Relaxed surfaces of Li2Si3O7 (Pbcm)

Miller indices refer to the conventional cell with roughly a = 6.0 Å, b = 4.9 Å, c = 19.6 Å. A slab's termination, or an adsorbate's site, needn't be the most stable one. Unless it was free, the lattice is the bulk crystal's, which may come from another functional.

A (100) slab (16 Li, 56 O and 24 Si atoms), relaxed in r2SCAN+rVV10:
96
Lattice="4.8478 0 0 0 19.6271 0 0 0 25.0208" pbc="T T F"
O 2.679 4.907 7.089
O 4.593 14.72 7.089
Li 2.138 0.798 7.439
Li 2.138 9.016 7.439
Li 0.286 10.611 7.439
Li 0.286 18.829 7.439
O 0.248 1.066 7.517
O 0.248 8.748 7.517
O 2.176 10.879 7.517
O 2.176 18.561 7.517
Si 3.976 4.907 7.879
Si 3.296 14.72 7.879
O 4.765 3.617 8.385
O 4.765 6.197 8.385
O 2.507 13.43 8.385
O 2.507 16.011 8.385
Si 4.593 2.015 8.659
Si 4.593 7.799 8.659
Si 2.678 11.828 8.659
Si 2.678 17.612 8.659
O 2.997 1.736 9.005
O 2.997 8.077 9.005
O 4.274 11.55 9.005
O 4.274 17.891 9.005
O 0.573 1.773 10.081
O 0.573 8.04 10.081
O 1.851 11.587 10.081
O 1.851 17.854 10.081
Si 2.168 2.035 10.406
Si 2.168 7.779 10.406
Si 0.256 11.848 10.406
Si 0.256 17.592 10.406
O 2.393 3.615 10.708
O 2.393 6.199 10.708
O 0.031 13.428 10.708
O 0.031 16.012 10.708
Li 4.568 0.857 11.648
O 2.658 1.087 11.569
Si 2.051 4.907 11.603
O 2.658 8.726 11.569
Li 4.568 8.957 11.648
Li 2.704 10.67 11.648
O 4.613 10.901 11.569
Si 0.373 14.72 11.603
O 4.613 18.54 11.569
Li 2.704 18.77 11.648
O 0.496 4.907 12.046
O 1.928 14.72 12.046
O 2.92 4.907 12.975
O 4.352 14.72 12.975
Li 2.144 0.857 13.373
Si 4.475 4.907 13.418
Li 2.144 8.957 13.373
Li 0.28 10.67 13.373
Si 2.797 14.72 13.418
Li 0.28 18.77 13.373
O 0.234 1.087 13.452
O 0.234 8.726 13.452
O 2.19 10.901 13.452
O 2.19 18.54 13.452
O 4.817 3.615 14.312
O 4.817 6.199 14.312
O 2.454 13.428 14.312
O 2.454 16.012 14.312
Si 4.592 2.035 14.614
Si 4.592 7.779 14.614
Si 2.68 11.848 14.614
Si 2.68 17.592 14.614
O 2.996 1.773 14.939
O 2.996 8.04 14.939
O 4.275 11.587 14.939
O 4.275 17.854 14.939
O 0.574 1.736 16.016
O 0.574 8.077 16.016
O 1.85 11.55 16.016
O 1.85 17.891 16.016
Si 2.169 2.015 16.362
Si 2.169 7.799 16.362
Si 0.254 11.828 16.362
Si 0.254 17.612 16.362
O 2.341 3.617 16.636
O 2.341 6.197 16.636
O 0.083 13.43 16.636
O 0.083 16.011 16.636
Si 1.552 4.907 17.142
Si 0.872 14.72 17.142
O 2.671 1.066 17.504
O 2.671 8.748 17.504
O 4.6 10.879 17.504
O 4.6 18.561 17.504
Li 4.562 0.798 17.582
Li 4.562 9.016 17.582
Li 2.709 10.611 17.582
Li 2.709 18.829 17.582
O 0.255 4.907 17.932
O 2.169 14.72 17.932

A (100) slab (24 Li, 84 O and 36 Si atoms), relaxed in r2SCAN+rVV10 with the first 72 atoms held:
144
Lattice="4.8478 0 0 0 19.6271 0 0 0 30.9715" pbc="T T F"
Li 4.559 0.858 11.649
O 2.646 1.081 11.561
Si 2.006 4.907 11.609
O 2.646 8.733 11.561
Li 4.559 8.955 11.649
Li 2.713 10.672 11.649
O 4.625 10.894 11.561
Si 0.418 14.72 11.609
O 4.625 18.546 11.561
Li 2.713 18.769 11.649
O 0.447 4.907 12.04
O 1.977 14.72 12.04
O 2.871 4.907 12.981
O 4.401 14.72 12.981
Li 2.135 0.858 13.372
Si 4.43 4.907 13.412
Li 2.135 8.955 13.372
Li 0.289 10.672 13.372
Si 2.842 14.72 13.412
Li 0.289 18.769 13.372
O 0.222 1.081 13.46
O 0.222 8.733 13.46
O 2.201 10.894 13.46
O 2.201 18.546 13.46
O 4.772 3.611 14.296
O 4.772 6.203 14.296
O 2.5 13.424 14.296
O 2.5 16.016 14.296
Si 4.575 2.038 14.613
Si 4.575 7.776 14.613
Si 2.697 11.851 14.613
Si 2.697 17.59 14.613
O 2.983 1.76 14.953
O 2.983 8.054 14.953
O 4.289 11.573 14.953
O 4.289 17.867 14.953
O 0.559 1.76 16.019
O 0.559 8.054 16.019
O 1.865 11.573 16.019
O 1.865 17.867 16.019
Si 2.151 2.038 16.358
Si 2.151 7.776 16.358
Si 0.273 11.851 16.358
Si 0.273 17.59 16.358
O 2.348 3.611 16.675
O 2.348 6.203 16.675
O 0.076 13.424 16.675
O 0.076 16.016 16.675
O 2.646 1.081 17.512
O 2.646 8.733 17.512
O 4.625 10.894 17.512
O 4.625 18.546 17.512
Li 4.559 0.858 17.599
Si 2.006 4.907 17.559
Li 4.559 8.955 17.599
Li 2.713 10.672 17.599
Si 0.418 14.72 17.559
Li 2.713 18.769 17.599
O 0.447 4.907 17.991
O 1.977 14.72 17.991
O 2.871 4.907 18.931
O 4.401 14.72 18.931
Li 2.135 0.858 19.323
Li 2.135 8.955 19.323
Li 0.289 10.672 19.323
Li 0.289 18.769 19.323
O 0.222 1.081 19.411
Si 4.43 4.907 19.363
O 0.222 8.733 19.411
O 2.201 10.894 19.411
Si 2.842 14.72 19.363
O 2.201 18.546 19.411
O 2.671 4.907 7.091
O 4.601 14.72 7.091
Li 2.133 0.802 7.438
Li 2.133 9.012 7.438
Li 0.291 10.615 7.438
Li 0.291 18.826 7.438
O 0.239 1.063 7.519
O 0.239 8.75 7.519
O 2.185 10.877 7.519
O 2.185 18.564 7.519
Si 3.968 4.907 7.88
Si 3.304 14.72 7.88
O 4.755 3.616 8.386
O 4.755 6.198 8.386
O 2.516 13.429 8.386
O 2.516 16.011 8.386
Si 4.581 2.014 8.659
Si 4.581 7.8 8.659
Si 2.69 11.827 8.659
Si 2.69 17.613 8.659
O 2.984 1.745 9.002
O 2.984 8.069 9.002
O 4.288 11.558 9.002
O 4.288 17.882 9.002
O 0.558 1.768 10.082
O 0.558 8.045 10.082
O 1.866 11.582 10.082
O 1.866 17.859 10.082
Si 2.152 2.035 10.405
Si 2.152 7.779 10.405
Si 0.272 11.848 10.405
Si 0.272 17.592 10.405
O 2.362 3.615 10.717
O 2.362 6.199 10.717
O 0.062 13.428 10.717
O 0.062 16.012 10.717
O 4.786 3.615 20.255
O 4.786 6.199 20.255
O 2.486 13.428 20.255
O 2.486 16.012 20.255
Si 4.576 2.035 20.566
Si 4.576 7.779 20.566
Si 2.696 11.848 20.566
Si 2.696 17.592 20.566
O 2.982 1.768 20.89
O 2.982 8.045 20.89
O 4.29 11.582 20.89
O 4.29 17.859 20.89
O 0.56 1.745 21.969
O 0.56 8.069 21.969
O 1.864 11.558 21.969
O 1.864 17.882 21.969
Si 2.157 2.014 22.313
Si 2.157 7.8 22.313
Si 0.267 11.827 22.313
Si 0.267 17.613 22.313
O 2.331 3.616 22.586
O 2.331 6.198 22.586
O 0.093 13.429 22.586
O 0.093 16.011 22.586
Si 1.544 4.907 23.092
Si 0.88 14.72 23.092
Li 4.557 0.802 23.533
O 2.662 1.063 23.452
O 2.662 8.75 23.452
Li 4.557 9.012 23.533
Li 2.715 10.615 23.533
O 4.609 10.877 23.452
O 4.609 18.564 23.452
Li 2.715 18.826 23.533
O 0.247 4.907 23.881
O 2.177 14.72 23.881
